Relaxed surfaces of SrCd (Pm-3m)

Miller indices refer to the conventional cell with roughly a = 4.0 Å. A slab's termination, or an adsorbate's site, needn't be the most stable one. Unless it was free, the lattice is the bulk crystal's, which may come from another functional.

A (110) slab with H added as an adsorbate (Cd6HSr6), relaxed in RPBE with the first 8 atoms held:
13
Lattice="4.1538 5.8744 0 -4.1538 5.8744 0 0 0 21.2744" pbc="T T F"
Sr 0 0 6.475
Sr 0 5.874 6.475
Cd -2.077 2.937 6.571
Cd 2.077 2.937 6.571
Sr 0 2.937 9.387
Cd -2.077 5.874 9.387
Cd 2.077 5.874 9.387
Sr 0 8.812 9.387
Cd -2.077 8.58 12.171
Cd 2.077 8.65 12.319
Sr 0.076 5.763 12.375
Sr -0.076 11.638 12.375
H 2.077 6.798 13.393

A (110) slab with H added as an adsorbate (Cd6HSr6), relaxed in RPBE with the first 8 atoms held:
13
Lattice="4.1538 5.8744 0 -4.1538 5.8744 0 0 0 21.2744" pbc="T T F"
Sr 0 0 6.475
Sr 0 5.874 6.475
Cd -2.077 2.937 6.571
Cd 2.077 2.937 6.571
Sr 0 2.937 9.387
Cd -2.077 5.874 9.387
Cd 2.077 5.874 9.387
Sr 0 8.812 9.387
Cd -2.077 3.092 12.139
Cd -2.077 8.656 12.139
Sr 0.141 5.874 12.455
Sr 4.013 5.874 12.455
H 2.077 5.874 13.766

A (110) slab with H added as an adsorbate (Cd6HSr6), relaxed in RPBE with the first 8 atoms held:
13
Lattice="4.1538 5.8744 0 -4.1538 5.8744 0 0 0 21.2744" pbc="T T F"
Sr 0 0 6.475
Sr 0 5.874 6.475
Cd -2.077 2.937 6.571
Cd 2.077 2.937 6.571
Sr 0 2.937 9.387
Cd -2.077 5.874 9.387
Cd 2.077 5.874 9.387
Sr 0 8.812 9.387
H 0 2.937 11.88
Sr 0 0.418 12.31
Sr 0 5.457 12.31
Cd -1.597 8.812 12.528
Cd 1.597 8.812 12.528

A (110) slab with H added as an adsorbate (Cd6HSr6), relaxed in RPBE with the first 8 atoms held:
13
Lattice="4.1538 5.8744 0 -4.1538 5.8744 0 0 0 21.2744" pbc="T T F"
Sr 0 0 6.475
Sr 0 5.874 6.475
Cd -2.077 2.937 6.571
Cd 2.077 2.937 6.571
Sr 0 2.937 9.387
Cd -2.077 5.874 9.387
Cd 2.077 5.874 9.387
Sr 0 8.812 9.387
Cd -2.077 2.937 12.191
Cd 2.077 2.937 12.206
Sr 0 0 12.345
Sr 0 5.874 12.345
H 2.077 2.937 14.041
